Relaxed crystal structures

NiScAlS4 (P4/nmm), relaxed in r2SCAN+rVV10:
{"group": "P4/nmm", "origin": 2, "cell": {"a": 5.062, "c": 9.516}, "sites": [["Ni", "2c", 0.25, 0.25, 0.2442], ["Sc", "2a", 0.75, 0.25, 0], ["Al", "2b", 0.75, 0.25, 0.5], ["S", "2c", 0.25, 0.25, 0.0024], ["S", "2c", 0.25, 0.25, 0.4814], ["S", "4f", 0.75, 0.25, 0.2612]]}

NiScAlS4 (P4122), relaxed in r2SCAN+rVV10:
{"group": "P4_122", "cell": {"a": 7.185, "c": 10.114}, "sites": [["Ni", "4a", 0, 0.2446, 0], ["Sc", "4b", 0.5, 0.2398, 0], ["Al", "4c", 0.2442, 0.2442, 0.375], ["S", "8d", -0.0062, 0.2375, 0.2391], ["S", "8d", 0.5106, 0.2418, 0.2524]]}

NiScAlS4 (Pnma), relaxed in r2SCAN+rVV10:
{"group": "Pnma", "cell": {"a": 12.523, "b": 7.193, "c": 5.923}, "sites": [["Ni", "4a", 0, 0, 0], ["Sc", "4c", 0.236, 0.25, 0.4945], ["Al", "4c", 0.4188, 0.25, 0.0803], ["S", "4c", 0.4172, 0.25, 0.7063], ["S", "4c", 0.5745, 0.25, 0.2682], ["S", "8d", 0.3389, 0.0061, 0.2522]]}

NiScAlS4 (P21/m), relaxed in r2SCAN+rVV10:
{"group": "P2_1/m", "cell": {"a": 6.565, "b": 3.637, "c": 11.956, "beta": 90.71}, "sites": [["Sc", "2e", 0.2576, 0.25, 0.5019], ["Ni", "2e", 0.5852, 0.25, 0.1896], ["Al", "2e", 0.0896, 0.75, 0.1923], ["S", "2e", 0.5751, 0.25, 0.3804], ["S", "2e", 0.0781, 0.75, 0.3843], ["S", "2e", 0.9209, 0.25, 0.1303], ["S", "2e", 0.4101, 0.75, 0.1343]]}

NiScAlS4 (Cm), relaxed in r2SCAN+rVV10:
{"group": "Im", "cell": {"a": 6.179, "b": 3.546, "c": 11.225, "beta": 91.69}, "sites": [["Ni", "2a", 0, 0, 0], ["Sc", "2a", 0.9835, 0, 0.2654], ["Al", "2a", 0.0191, 0, 0.7255], ["S", "2a", 0.3572, 0, 0.3633], ["S", "2a", 0.6585, 0, 0.6268], ["S", "2a", 0.3025, 0, 0.8787], ["S", "2a", 0.6638, 0, 0.1131]]}

NiScAlS4 (Imma), relaxed in r2SCAN+rVV10:
{"group": "Imma", "cell": {"a": 7.174, "b": 14.398, "c": 10.162}, "sites": [["Sc", "4a", 0, 0, 0], ["Sc", "4e", 0, 0.25, 1], ["Ni", "8g", 0.25, 0.1247, 0.25], ["Al", "8h", 0, 0.1201, 0.6229], ["S", "4e", 0, 0.25, 0.2466], ["S", "4e", 0, 0.25, 0.745], ["S", "8h", 0, 0.0095, 0.2509], ["S", "16j", 0.2495, 0.1248, 0.0126]]}

NiScAlS4 (Cmc21), relaxed in r2SCAN+rVV10:
{"group": "Cmc2_1", "cell": {"a": 7.185, "b": 12.459, "c": 11.788}, "sites": [["Ni", "8b", 0.2511, 0.9141, 0.25], ["Sc", "4a", 0, 0.1712, 0.2499], ["Sc", "4a", 0, 0.3339, 0.5127], ["Al", "4a", 0, 0.0049, 0.5417], ["Al", "4a", 0, 0.6588, 0.4395], ["S", "4a", 0, 0.9916, 0.3552], ["S", "4a", 0, 0.4895, 0.3676], ["S", "8b", 0.7477, 0.7539, 0.3779], ["S", "4a", 0, 0.3404, 0.1329], ["S", "4a", 0, 0.8378, 0.1346], ["S", "8b", 0.2447, 0.074, 0.1287]]}

NiScAlS4 (Pnma), relaxed in r2SCAN+rVV10:
{"group": "Pnma", "cell": {"a": 12.328, "b": 7.23, "c": 5.952}, "sites": [["Sc", "4a", 0, 0, 0], ["Ni", "4c", 0.2369, 0.25, 0.5015], ["Al", "4c", 0.4042, 0.25, 0.0876], ["S", "4c", 0.4016, 0.25, 0.7144], ["S", "4c", 0.5753, 0.25, 0.2301], ["S", "8d", 0.3273, 0.005, 0.2529]]}

NiScAlS4 (Pnma), no spin, relaxed in r2SCAN+rVV10:
{"group": "Pnma", "cell": {"a": 13.085, "b": 6.851, "c": 5.95}, "sites": [["Ni", "4a", 0, 0, 0], ["Sc", "4c", 0.2399, 0.25, 0.4229], ["Al", "4c", 0.4189, 0.25, 0.0471], ["S", "4c", 0.4195, 0.25, 0.6652], ["S", "4c", 0.5599, 0.25, 0.2825], ["S", "8d", 0.3319, -0.0012, 0.1863]]}

NiScAlS4 (Imma), relaxed in r2SCAN+rVV10:
{"group": "Imma", "cell": {"a": 7.202, "b": 7.179, "c": 10.103}, "sites": [["Sc", "4a", 0, 0, 0], ["Ni", "4c", 0.25, 0.25, 0.25], ["Al", "4e", 0, 0.25, 0.6297], ["S", "8h", 0, 0.0187, 0.2516], ["S", "8i", 0.2493, 0.25, 0.0071]]}

MgScAlS4 (Pnma), no spin, relaxed in r2SCAN+rVV10:
{"group": "Pnma", "cell": {"a": 12.777, "b": 7.384, "c": 6.052}, "sites": [["Mg", "4a", 0, 0, 0], ["Sc", "4c", 0.2342, 0.25, 0.4989], ["Al", "4c", 0.4116, 0.25, 0.0795], ["S", "4c", 0.4094, 0.25, 0.7146], ["S", "4c", 0.5704, 0.25, 0.2406], ["S", "8d", 0.3313, 0.0134, 0.2473]]}

MgScAlS4 (P4122), no spin, relaxed in r2SCAN+rVV10:
{"group": "P4_122", "cell": {"a": 7.325, "c": 10.348}, "sites": [["Mg", "4a", 0, 0.2444, 0], ["Sc", "4b", 0.5, 0.2439, 0], ["Al", "4c", 0.2495, 0.2495, 0.375], ["S", "8d", -0.0024, 0.2506, 0.2481], ["S", "8d", 0.5056, 0.2509, 0.2479]]}

NiScAlS4 (Cc), relaxed in r2SCAN+rVV10:
{"group": "Cc", "cell": {"a": 11.72, "b": 6.952, "c": 6.14, "beta": 90.62}, "sites": [["Ni", "4a", 0, 0.1286, 0], ["Sc", "4a", 0.2397, 0.3603, 0.5166], ["Al", "4a", 0.4753, 0.1325, 0.0293], ["S", "4a", 0.0998, 0.1274, 0.6675], ["S", "4a", 0.1048, 0.3788, 0.1825], ["S", "4a", 0.3743, 0.3816, 0.8439], ["S", "4a", 0.3758, 0.1183, 0.3558]]}

NiScAlS4 (Cc), relaxed in r2SCAN+rVV10:
{"group": "Cc", "cell": {"a": 11.317, "b": 7.108, "c": 6.157, "beta": 90.4}, "sites": [["Sc", "4a", 0, 0.1314, 0], ["Ni", "4a", 0.2369, 0.3738, 0.5102], ["Al", "4a", 0.464, 0.126, 0.0223], ["S", "4a", 0.1074, 0.1482, 0.65], ["S", "4a", 0.1052, 0.3928, 0.1948], ["S", "4a", 0.3572, 0.3781, 0.838], ["S", "4a", 0.3564, 0.1207, 0.3469]]}

NiScAlS4 (P2/c), relaxed in r2SCAN+rVV10:
{"group": "P2/c", "cell": {"a": 5.832, "b": 6.984, "c": 6.072, "beta": 90.03}, "sites": [["Ni", "2e", 0, 0.1292, 0.25], ["Sc", "2f", 0.5, 0.1438, 0.25], ["Al", "2e", 0, 0.622, 0.25], ["S", "4g", 0.2231, 0.3775, 0.0784], ["S", "4g", 0.2324, 0.1228, 0.5846]]}

NiScAlS4 (Pnma), relaxed in HSE06+D3:
{"group": "Pnma", "cell": {"a": 12.406, "b": 7.144, "c": 5.883}, "sites": [["Ni", "4a", 0, 0, 0], ["Sc", "4c", 0.2355, 0.25, 0.4955], ["Al", "4c", 0.4176, 0.25, 0.0805], ["S", "4c", 0.4166, 0.25, 0.7071], ["S", "4c", 0.5745, 0.25, 0.2661], ["S", "8d", 0.3376, 0.0061, 0.2534]]}

NiScAlS4 (P2/c), relaxed in HSE06+D3:
{"group": "P2/c", "cell": {"a": 5.794, "b": 6.897, "c": 6.006, "beta": 89.99}, "sites": [["Ni", "2e", 0, 0.13, 0.25], ["Sc", "2f", 0.5, 0.146, 0.25], ["Al", "2e", 0, 0.6218, 0.25], ["S", "4g", 0.2254, 0.3801, 0.0763], ["S", "4g", 0.2359, 0.1241, 0.5867]]}

NiScAlS4 (P2/m), relaxed in r2SCAN+rVV10:
{"group": "P2/m", "cell": {"a": 6.096, "b": 3.672, "c": 25.528, "beta": 96.34}, "sites": [["Ni", "2m", 0.157, 0, 0.4701], ["Ni", "2n", 0.3433, 0.5, 0.5294], ["Sc", "2m", 0.0264, 0, 0.128], ["Sc", "2n", 0.415, 0.5, 0.7467], ["Al", "2m", 0.0348, 0, 0.2932], ["Al", "2n", 0.4363, 0.5, 0.0877], ["S", "2m", 0.1768, 0, 0.7868], ["S", "2m", 0.1969, 0, 0.5569], ["S", "2m", 0.2695, 0, 0.0497], ["S", "2m", 0.3993, 0, 0.2992], ["S", "2n", 0.0991, 0.5, 0.6695], ["S", "2n", 0.2035, 0.5, 0.9164], ["S", "2n", 0.3017, 0.5, 0.1681], ["S", "2n", 0.3044, 0.5, 0.4425]]}

NiS (P-3m1), no spin, relaxed in r2SCAN+rVV10:
{"group": "P-3m1", "cell": {"a": 3.593, "c": 5.732}, "sites": [["Ni", "2d", "1/3", "2/3", 0.6341], ["S", "2d", "1/3", "2/3", 0.2503]]}
